Relaxed crystal structures

Co2P (Pnma), relaxed in r2SCAN:
{"group": "Pnma", "cell": {"a": 5.629, "b": 3.478, "c": 6.494}, "sites": [["Co", "4c", 0.0335, 0.25, 0.167], ["Co", "4c", 0.144, 0.25, 0.5659], ["P", "4c", 0.2594, 0.25, 0.8783]]}

LiCo5 (Cmmm), relaxed in r2SCAN:
{"group": "Cmmm", "cell": {"a": 8.374, "b": 3.947, "c": 3.943}, "sites": [["Li", "2a", 0, 0, 0], ["Co", "2c", 0.5, 0, 0.5], ["Co", "4g", 0.3285, 0, 0], ["Co", "4h", 0.1693, 0, 0.5]]}

LiCo5 (C2/m), relaxed in r2SCAN:
{"group": "C2/m", "cell": {"a": 8.373, "b": 3.96, "c": 4.824, "beta": 125.16}, "sites": [["Li", "2a", 0, 0, 0], ["Co", "2c", 0, 0, 0.5], ["Co", "4i", 0.3381, 0, 0.1659], ["Co", "4i", 0.6724, 0, 0.3432]]}

LiCo5 (C2/m), relaxed in PBE:
{"group": "C2/m", "cell": {"a": 8.409, "b": 3.956, "c": 4.839, "beta": 125.21}, "sites": [["Li", "2a", 0, 0, 0], ["Co", "2c", 0, 0, 0.5], ["Co", "4i", 0.3333, 0, 0.1659], ["Co", "4i", 0.6677, 0, 0.3359]]}

LiCo5 (P-62m), relaxed in r2SCAN:
{"group": "P-62m", "cell": {"a": 4.265, "c": 4.068}, "sites": [["Li", "1a", 0, 0, 0], ["Co", "2c", "1/3", "2/3", 0], ["Co", "3g", 0.3384, 0, 0.5]]}
